Relaxed surfaces of HfZr5C4 (C2/m)

Miller indices refer to the conventional cell with roughly a = 14.4 Å, b = 3.3 Å, c = 6.7 Å, beta = 103.9°. A slab's termination, or an adsorbate's site, needn't be the most stable one. Unless it was free, the lattice is the bulk crystal's, which may come from another functional.

A (100) slab (8 C, 2 Hf and 10 Zr atoms), relaxed in r2SCAN:
20
Lattice="3.3312 0 0 0 6.666 0 0 0 26.6843" pbc="T T F"
C 0 3.205 7.524
Zr 1.666 1.654 7.625
Zr 1.666 4.746 7.637
C 1.666 1.543 9.824
C 1.666 4.847 9.841
Zr 0 6.548 9.807
Hf 0 3.195 9.878
Zr 1.666 4.778 12.11
Zr 1.666 1.627 12.159
C 0 3.223 12.185
C 1.666 1.473 14.499
Zr 0 3.07 14.525
Zr 0 6.585 14.575
Hf 1.666 1.501 16.806
C 0 6.515 16.843
C 0 3.154 16.86
Zr 1.666 4.814 16.877
Zr 0 6.616 19.048
Zr 0 3.042 19.059
C 1.666 1.491 19.16

A (100) slab with H added as an adsorbate (16 C, 1 H, 4 Hf and 20 Zr atoms), relaxed in r2SCAN with the first 20 atoms held:
41
Lattice="6.6623 0 0 0 6.666 0 0 0 26.6843" pbc="T T F"
C 0 3.205 6.274
C 3.331 3.205 6.274
Zr 1.666 1.654 6.375
Zr 4.997 1.654 6.375
Zr 1.666 4.746 6.387
Zr 4.997 4.746 6.387
C 1.666 1.543 8.574
C 4.997 1.543 8.574
Hf 0 3.195 8.628
Hf 3.331 3.195 8.628
C 1.666 4.847 8.591
C 4.997 4.847 8.591
Zr 0 6.548 8.557
Zr 3.331 6.548 8.557
Zr 1.666 1.627 10.909
Zr 4.997 1.627 10.909
C 0 3.223 10.935
C 3.331 3.223 10.935
Zr 1.666 4.778 10.86
Zr 4.997 4.778 10.86
C 1.666 1.469 13.244
C 4.997 1.469 13.245
Zr -0.001 3.067 13.281
Zr 3.332 3.067 13.281
Zr 3.332 6.577 13.326
Zr 6.661 6.577 13.326
Hf 1.666 1.495 15.547
Hf 4.997 1.495 15.551
C 0 3.143 15.603
C 3.331 3.143 15.603
Zr 1.666 4.812 15.614
Zr 4.997 4.813 15.587
C -0.001 6.514 15.583
C 3.332 6.514 15.583
Zr 0.012 3.032 17.799
Zr 3.319 3.032 17.799
H 4.997 4.826 17.754
Zr 0.013 6.618 17.789
Zr 3.318 6.618 17.789
C 1.666 1.487 17.902
C 4.997 1.486 17.922

A (100) slab with H added as an adsorbate (16 C, 1 H, 4 Hf and 20 Zr atoms), relaxed in r2SCAN with the first 20 atoms held:
41
Lattice="6.6623 0 0 0 6.666 0 0 0 26.6843" pbc="T T F"
C 0 3.205 6.274
C 3.331 3.205 6.274
Zr 1.666 1.654 6.375
Zr 4.997 1.654 6.375
Zr 1.666 4.746 6.387
Zr 4.997 4.746 6.387
C 1.666 1.543 8.574
C 4.997 1.543 8.574
Hf 0 3.195 8.628
Hf 3.331 3.195 8.628
C 1.666 4.847 8.591
C 4.997 4.847 8.591
Zr 0 6.548 8.557
Zr 3.331 6.548 8.557
Zr 1.666 1.627 10.909
Zr 4.997 1.627 10.909
C 0 3.223 10.935
C 3.331 3.223 10.935
Zr 1.666 4.778 10.86
Zr 4.997 4.778 10.86
C 1.662 1.475 13.256
C 5 1.475 13.256
Zr 0 3.066 13.274
Zr 3.331 3.064 13.272
Zr 0 6.588 13.326
Zr 3.331 6.593 13.319
Hf 1.654 1.499 15.573
Hf 5.008 1.499 15.573
C 3.331 3.148 15.604
C 0 3.166 15.62
Zr 1.671 4.812 15.587
Zr 4.991 4.812 15.587
C 0 6.501 15.599
C 3.331 6.518 15.582
Zr 3.331 3.038 17.803
Zr 3.331 6.613 17.789
C 1.666 1.487 17.92
C 4.996 1.487 17.92
Zr 0 3.101 17.871
Zr 0 6.554 17.86
H 0 4.83 19.086

A (100) slab with Cl added as an adsorbate (16 C, 1 Cl, 4 Hf and 20 Zr atoms), relaxed in r2SCAN with the first 20 atoms held:
41
Lattice="6.6623 0 0 0 6.666 0 0 0 26.6843" pbc="T T F"
C 0 3.205 6.274
C 3.331 3.205 6.274
Zr 1.666 1.654 6.375
Zr 4.997 1.654 6.375
Zr 1.666 4.746 6.387
Zr 4.997 4.746 6.387
C 1.666 1.543 8.574
C 4.997 1.543 8.574
Hf 0 3.195 8.628
Hf 3.331 3.195 8.628
C 1.666 4.847 8.591
C 4.997 4.847 8.591
Zr 0 6.548 8.557
Zr 3.331 6.548 8.557
Zr 1.666 1.627 10.909
Zr 4.997 1.627 10.909
C 0 3.223 10.935
C 3.331 3.223 10.935
Zr 1.666 4.778 10.86
Zr 4.997 4.778 10.86
C 1.666 1.464 13.241
C 4.997 1.464 13.242
Zr 3.334 3.059 13.279
Zr 6.659 3.059 13.279
Zr 3.333 6.573 13.326
Zr 6.661 6.573 13.326
Hf 1.666 1.493 15.539
Hf 4.997 1.49 15.539
Zr 1.666 4.812 15.493
C 0.002 3.14 15.613
C 3.33 3.14 15.613
Zr 4.997 4.809 15.627
C 0.003 6.512 15.598
C 3.328 6.512 15.598
Zr 3.342 3.017 17.803
Zr 6.652 3.017 17.803
Zr 3.341 6.631 17.798
Zr 6.653 6.631 17.798
C 1.666 1.487 17.883
C 4.997 1.485 17.911
Cl 1.666 4.824 18.962

A (100) slab with Cl added as an adsorbate (16 C, 1 Cl, 4 Hf and 20 Zr atoms), relaxed in r2SCAN with the first 20 atoms held:
41
Lattice="6.6623 0 0 0 6.666 0 0 0 26.6843" pbc="T T F"
C 0 3.205 6.274
C 3.331 3.205 6.274
Zr 1.666 1.654 6.375
Zr 4.997 1.654 6.375
Zr 1.666 4.746 6.387
Zr 4.997 4.746 6.387
C 1.666 1.543 8.574
C 4.997 1.543 8.574
Hf 0 3.195 8.628
Hf 3.331 3.195 8.628
C 1.666 4.847 8.591
C 4.997 4.847 8.591
Zr 0 6.548 8.557
Zr 3.331 6.548 8.557
Zr 1.666 1.627 10.909
Zr 4.997 1.627 10.909
C 0 3.223 10.935
C 3.331 3.223 10.935
Zr 1.666 4.778 10.86
Zr 4.997 4.778 10.86
C 1.663 1.474 13.257
C 4.999 1.474 13.256
Zr 0 3.068 13.276
Zr 3.331 3.066 13.273
Zr 0 6.588 13.329
Zr 3.331 6.592 13.322
Hf 1.652 1.5 15.57
Hf 5.01 1.5 15.57
C 3.331 3.149 15.604
C 0 3.163 15.619
Zr 1.664 4.812 15.611
Zr 4.998 4.812 15.611
C 0 6.504 15.598
C 3.331 6.519 15.583
Zr 3.331 3.034 17.799
Zr 3.331 6.618 17.786
C 1.659 1.487 17.914
C 5.003 1.487 17.914
Zr 0 3.066 17.887
Zr 0 6.587 17.875
Cl 0.002 4.827 19.859

A (100) slab with OH added as an adsorbate (16 C, 1 H, 4 Hf, 1 O and 20 Zr atoms), relaxed in r2SCAN with the first 20 atoms held:
42
Lattice="6.6623 0 0 0 6.666 0 0 0 26.6843" pbc="T T F"
C 0 3.205 6.274
C 3.331 3.205 6.274
Zr 1.666 1.654 6.375
Zr 4.997 1.654 6.375
Zr 1.666 4.746 6.387
Zr 4.997 4.746 6.387
C 1.666 1.543 8.574
C 4.997 1.543 8.574
Hf 0 3.195 8.628
Hf 3.331 3.195 8.628
C 1.666 4.847 8.591
C 4.997 4.847 8.591
Zr 0 6.548 8.557
Zr 3.331 6.548 8.557
Zr 1.666 1.627 10.909
Zr 4.997 1.627 10.909
C 0 3.223 10.935
C 3.331 3.223 10.935
Zr 1.666 4.778 10.86
Zr 4.997 4.778 10.86
C 1.666 1.465 13.238
C 4.997 1.464 13.249
Zr 0 3.058 13.28
Zr 3.331 3.058 13.28
Zr 0.001 6.572 13.324
Zr 3.33 6.572 13.324
Hf 1.666 1.491 15.537
Hf 4.997 1.49 15.544
Zr 1.666 4.811 15.5
C 0.006 3.143 15.618
C 3.325 3.143 15.618
Zr 4.997 4.81 15.591
C 0.007 6.507 15.604
C 3.324 6.507 15.604
Zr 0 3.03 17.793
Zr 3.331 3.03 17.793
Zr 0 6.619 17.786
Zr 3.331 6.619 17.786
C 1.666 1.488 17.904
C 4.997 1.486 17.921
O 1.666 4.823 18.318
H 1.666 4.828 19.29

A (100) slab with OH added as an adsorbate (16 C, 1 H, 4 Hf, 1 O and 20 Zr atoms), relaxed in r2SCAN with the first 20 atoms held:
42
Lattice="6.6623 0 0 0 6.666 0 0 0 26.6843" pbc="T T F"
C 0 3.205 6.274
C 3.331 3.205 6.274
Zr 1.666 1.654 6.375
Zr 4.997 1.654 6.375
Zr 1.666 4.746 6.387
Zr 4.997 4.746 6.387
C 1.666 1.543 8.574
C 4.997 1.543 8.574
Hf 0 3.195 8.628
Hf 3.331 3.195 8.628
C 1.666 4.847 8.591
C 4.997 4.847 8.591
Zr 0 6.548 8.557
Zr 3.331 6.548 8.557
Zr 1.666 1.627 10.909
Zr 4.997 1.627 10.909
C 0 3.223 10.935
C 3.331 3.223 10.935
Zr 1.666 4.778 10.86
Zr 4.997 4.778 10.86
C 1.66 1.475 13.255
C 5 1.475 13.256
Zr 3.33 3.064 13.27
Zr 6.661 3.067 13.276
Zr 3.33 6.594 13.317
Zr 6.66 6.588 13.328
Hf 1.649 1.501 15.569
Hf 5.011 1.5 15.572
C 3.33 3.146 15.598
C 6.66 3.166 15.625
Zr 1.668 4.813 15.594
Zr 4.99 4.813 15.602
C 3.33 6.523 15.577
C 6.66 6.502 15.603
Zr 3.327 3.033 17.788
Zr 3.326 6.621 17.774
C 1.649 1.488 17.925
C 5.013 1.488 17.931
Zr 0.008 3.095 17.892
Zr 0.008 6.56 17.88
O 0.076 4.83 19.3
H 6.09 4.834 20.014

A (11-2) slab (20 C, 5 Hf and 25 Zr atoms), relaxed in r2SCAN:
50
Lattice="7.3942 0 0 3.0577 8.9147 0 0 0 24.5888" pbc="T T F"
C 5.192 0.755 7.545
C 2.322 6.703 7.513
Zr 7.575 7.559 7.529
C 8.128 2.233 7.572
Zr 6.013 2.845 7.641
Zr 4.433 6.128 7.575
C 5.28 8.155 7.609
Zr 2.9 1.396 7.69
Hf 7.393 0.014 7.752
Zr 1.534 4.465 7.751
Zr 5.206 0.796 9.88
C 2.965 1.462 9.949
C 5.926 3.005 9.892
C 8.893 4.473 9.922
Zr 5.229 8.226 9.922
C 10.448 8.912 9.935
Hf 8.139 2.213 9.974
Zr 3.68 3.635 9.993
Zr 6.733 5.13 9.963
Zr 9.682 6.71 9.979
Zr 2.903 1.571 12.223
Zr 5.971 3.05 12.194
Zr 7.366 0.007 12.294
C 8.15 2.244 12.28
C 3.724 3.693 12.323
Hf 8.895 4.464 12.294
C 6.672 5.236 12.266
C 9.64 6.685 12.309
Zr 4.425 5.878 12.395
Zr 7.493 7.357 12.366
Zr 8.108 2.219 14.61
Zr 3.662 3.799 14.626
Zr 6.715 5.293 14.596
Hf 9.651 6.716 14.615
C 7.431 7.466 14.64
C 7.342 0.016 14.654
Zr 5.167 0.702 14.667
C 8.897 4.455 14.667
C 4.47 5.924 14.697
Zr 5.189 8.132 14.709
Hf 7.339 0 16.837
Zr 8.861 4.463 16.838
Zr 4.383 6.084 16.947
Zr 7.496 7.532 16.899
C 5.115 0.774 16.98
Zr 5.963 2.801 17.014
C 9.662 6.695 17.017
C 5.204 8.174 17.044
Zr 2.82 1.369 17.06
C 8.074 2.226 17.076

A (001) slab (16 C, 4 Hf and 20 Zr atoms), relaxed in r2SCAN:
40
Lattice="6.6623 0 0 1.6656 7.2042 0 0 0 27.9432" pbc="T T F"
Zr 6.67 0.813 7.788
Zr 1.608 3.403 8.68
Zr 5.035 3.379 8.685
C 1.597 1.231 9.114
C 5.061 1.23 9.123
Zr 3.309 6.206 9.761
Zr 6.669 6.218 9.776
C 3.322 3.846 10.076
C 6.656 3.869 10.132
Hf 3.324 1.594 10.719
Hf 6.657 1.616 10.835
C 1.657 6.526 11.316
C 4.99 6.539 11.265
Zr 1.668 4.218 11.689
Zr 4.979 4.226 11.687
C 1.663 1.98 12.365
C 4.99 1.988 12.365
Zr 3.34 6.957 12.795
Zr 6.641 6.953 12.804
Zr 3.331 2.393 13.953
Zr 6.663 2.402 13.991
Zr 1.657 5.042 15.148
Zr 5.018 5.045 15.139
C 1.668 2.814 15.579
C 5.004 2.807 15.578
Zr 1.664 0.577 16.254
Zr 5.014 0.568 16.256
C 3.34 5.473 16.627
C 6.669 5.46 16.678
Hf 3.337 3.179 17.108
Hf 6.669 3.2 17.224
C 3.337 0.925 17.812
C 6.671 0.948 17.867
Zr 1.688 5.792 18.183
Zr 4.99 5.78 18.167
C 1.734 3.563 18.829
C 4.933 3.565 18.82
Zr 1.723 1.391 19.263
Zr 4.959 1.415 19.258
Zr 3.324 3.981 20.155

A (001) slab (8 C, 2 Hf and 10 Zr atoms), relaxed in r2SCAN with the first 7 atoms held:
20
Lattice="3.3312 0 0 1.6656 7.2042 0 0 0 26.7691" pbc="T T F"
C 1.666 6.53 11.314
Zr 1.666 4.217 11.707
C 1.666 1.979 12.356
Zr 3.331 6.978 12.798
Zr 3.331 2.397 13.972
Zr 1.666 5.021 15.146
C 1.666 2.816 15.587
Zr 3.331 0.71 7.748
Zr 1.666 3.436 8.639
C 1.666 1.226 9.081
Zr 3.331 6.193 9.784
C 3.331 3.88 10.11
Hf 3.331 1.614 10.773
Zr 1.666 0.541 16.29
C 3.331 5.448 16.711
Hf 3.331 3.189 17.17
C 3.331 0.95 17.884
Zr 1.666 5.697 18.26
C 1.666 3.541 18.692
Zr 1.666 1.537 19.254

A (20-1) slab (24 C, 6 Hf and 30 Zr atoms), relaxed in r2SCAN:
60
Lattice="6.6623 0 0 1.6656 8.5622 0 0 0 31.3357" pbc="T T F"
Zr 3.274 3.933 7.696
Zr 6.72 3.935 7.697
Zr 1.666 6.594 7.819
C 1.668 2.907 8.808
C 4.994 2.937 8.761
C 3.276 5.724 8.915
C 6.719 5.722 8.916
Zr 6.646 1.974 10.045
Zr 3.346 2.009 10.074
Hf 5 4.752 10.252
Zr 3.31 7.477 10.33
Zr 6.684 7.479 10.327
Hf 1.661 4.697 10.353
C 3.33 3.709 11.568
C 6.661 3.698 11.562
C 1.666 6.61 11.629
C 4.996 6.621 11.581
Zr 1.662 2.717 12.902
Zr 5 2.736 12.884
Zr 3.342 5.672 12.883
Zr 6.651 5.67 12.88
Zr 4.998 8.432 13.048
Zr 1.666 8.428 13.067
C 3.332 1.833 14.302
C 6.661 1.835 14.306
C 3.331 7.496 14.358
C 6.663 7.493 14.357
Hf 1.667 0.869 15.672
Hf 4.996 0.875 15.664
Zr 3.331 3.616 15.67
Zr 6.662 3.619 15.666
Zr 1.666 6.687 15.67
Zr 4.997 6.69 15.666
C 1.665 2.813 16.978
C 4.997 2.81 16.978
C 1.666 8.471 17.03
C 4.996 8.473 17.033
Zr 3.33 1.874 18.287
Zr 6.662 1.878 18.268
Zr 6.666 7.589 18.434
Zr 1.677 4.636 18.456
Zr 4.986 4.634 18.452
Zr 3.328 7.57 18.452
C 6.662 3.696 19.707
C 3.331 3.685 19.755
C 1.667 6.607 19.774
C 4.998 6.596 19.767
Zr 1.644 2.827 21.008
Zr 5.017 2.829 21.006
Hf 6.667 5.609 20.983
Hf 3.328 5.553 21.084
Zr 1.682 8.331 21.291
Zr 4.981 8.297 21.261
C 1.609 4.584 22.419
C 5.052 4.582 22.42
C 6.66 7.399 22.528
C 3.334 7.369 22.574
Zr 6.662 3.712 23.516
Zr 1.608 6.371 23.639
Zr 5.054 6.373 23.639

A (31-2) slab (20 C, 5 Hf and 25 Zr atoms), relaxed in r2SCAN:
50
Lattice="8.7227 0 0 3.6761 7.9596 0 0 0 25.5082" pbc="T T F"
Zr 7.116 4.804 7.508
Zr 1.129 0.559 7.629
C 6.044 6.68 7.634
C 5.523 3.607 8.201
C 11.75 7.53 8.288
Zr 6.861 1.65 8.459
Hf 4.29 5.565 8.488
Zr 3.683 2.543 9
C 2.45 4.4 9.046
Zr 10.038 6.348 9.078
C 1.857 1.19 9.649
Zr 6.716 7.184 9.687
Zr 9.37 3.143 9.755
C 7.43 1.992 10.515
C 4.958 5.977 10.53
Zr 6.192 4 10.579
Hf 3.681 7.956 10.559
Zr 3.022 4.814 11.236
C 10.502 6.767 11.246
Zr 5.687 0.777 11.285
Zr 2.385 1.6 11.898
C 9.969 3.571 12.014
Zr 8.728 5.498 12.1
C 0.641 0.42 12.717
Hf 8.087 2.385 12.754
C 6.809 4.35 12.791
Zr 5.563 6.365 12.754
Zr 11.121 7.232 13.408
C 6.205 1.199 13.494
Zr 5.065 3.17 13.611
Zr 10.486 3.993 14.223
C 9.347 5.962 14.263
Zr 8.105 7.915 14.273
Zr 1.258 0.77 14.929
Hf 7.446 4.773 14.949
C 8.743 2.778 14.993
C 6.168 6.752 14.978
Zr 6.804 1.627 15.753
Zr 4.411 5.546 15.821
C 5.594 3.579 15.859
Zr 9.811 6.382 16.43
C 5 0.37 16.462
Zr 3.768 2.227 16.508
Zr 9.312 3.12 17.049
Hf 6.837 7.164 17.02
C 8.099 5.199 17.22
C 1.928 1.163 17.307
Zr 6.322 4.211 17.88
C 5.082 6.049 17.874
Zr 4.011 7.925 18

A (112) slab (20 C, 5 Hf and 25 Zr atoms), relaxed in r2SCAN:
50
Lattice="7.3942 0 0 0.0563 9.4244 0 0 0 25.5421" pbc="T T F"
Zr 4.707 0.233 7.481
C 4.645 2.365 7.605
Zr 4.653 4.58 7.635
C 6.705 0.055 8.229
C 6.672 4.707 8.306
Hf 6.672 2.375 8.526
Zr 6.671 7.09 8.49
Zr 1.382 0.117 9.003
C 1.434 2.312 9.192
Zr 1.392 4.612 9.154
Zr 3.698 2.407 9.647
C 3.692 4.749 9.643
Zr 3.748 7.032 9.785
C 5.894 7.086 10.524
Zr 5.888 0.015 10.605
C 5.888 2.355 10.565
Hf 5.89 4.711 10.589
Zr 0.665 2.425 11.3
C 0.722 4.702 11.31
Zr 0.689 7.003 11.355
Zr 2.99 4.811 11.905
C 2.933 7.101 11.963
Zr 2.97 9.361 12.098
C 5.081 0.003 12.788
Zr 5.115 2.366 12.771
C 5.149 4.728 12.754
Hf 5.143 7.078 12.771
Zr 7.316 4.796 13.444
C 7.354 7.056 13.579
Zr 7.297 9.345 13.637
C 2.114 0.029 14.232
Zr 2.171 2.307 14.242
Zr 2.203 7.153 14.187
Zr 4.342 4.717 14.938
Hf 4.34 0.02 14.953
C 4.342 2.377 14.978
C 4.392 7.07 15.018
Zr 6.538 7.125 15.757
Zr 6.532 2.325 15.896
C 6.594 9.407 15.899
Zr 1.444 0.12 16.388
C 1.402 2.42 16.351
Zr 1.454 4.614 16.539
Hf 3.558 2.356 17.016
Zr 3.615 7.067 17.052
C 3.558 0.024 17.236
C 3.525 4.676 17.313
Zr 5.577 0.152 17.908
C 5.585 2.367 17.938
Zr 5.524 4.499 18.061

A (203) slab (24 C, 6 Hf and 30 Zr atoms), relaxed in r2SCAN with the first 25 atoms held:
60
Lattice="3.3312 0 0 1.6656 24.096 0 0 0 28.1179" pbc="T T F"
Zr 3.331 14.698 11.796
C 1.666 4.079 11.861
Zr 1.666 17.651 12.105
Hf 3.331 20.434 12.337
Zr 1.666 23.217 12.569
C 3.331 12.693 12.813
Zr 1.666 2.074 12.878
C 1.666 15.528 13.104
Zr 3.331 4.916 13.305
C 3.331 18.4 13.505
Zr 1.666 7.759 13.731
C 1.666 21.236 13.796
Zr 3.331 10.711 14.04
Hf 1.666 13.494 14.272
Zr 3.331 16.278 14.504
C 1.666 5.753 14.748
Zr 1.666 19.23 14.813
C 3.331 8.589 15.039
Zr 3.331 22.073 15.24
C 1.666 11.461 15.44
Zr 3.331 0.819 15.666
C 3.331 14.296 15.731
Zr 1.666 3.772 15.975
Hf 3.331 6.555 16.207
Zr 1.666 9.338 16.439
Zr 3.331 1.566 7.791
Zr 1.666 4.426 7.928
Zr 3.331 7.432 8.278
Hf 1.666 10.205 8.733
C 1.666 2.468 8.939
C 3.331 5.321 9.167
C 1.666 8.189 9.607
Zr 3.331 18.782 9.668
Zr 1.666 21.643 9.817
C 3.331 10.985 9.924
Zr 1.666 0.503 10.201
Hf 3.331 3.297 10.45
Zr 1.666 6.072 10.622
C 1.666 19.618 10.829
Zr 3.331 8.916 11.041
C 3.331 22.456 11.122
Zr 1.666 11.849 11.41
C 3.331 1.245 11.615
C 3.331 16.97 16.638
Zr 3.331 12.348 16.695
C 1.666 22.949 16.688
Zr 1.666 15.482 16.921
C 1.666 1.713 17.004
C 3.331 4.622 17.427
C 1.666 7.331 17.527
Zr 3.331 18.495 18.058
Zr 1.666 21.117 18.07
Hf 3.331 23.819 18.117
Zr 3.331 2.438 18.422
Zr 1.666 5.551 18.608
C 3.331 0.538 19.466
C 1.666 19.206 19.482
C 3.331 21.991 19.484
Zr 3.331 20.136 20.648
Zr 1.666 22.966 20.647
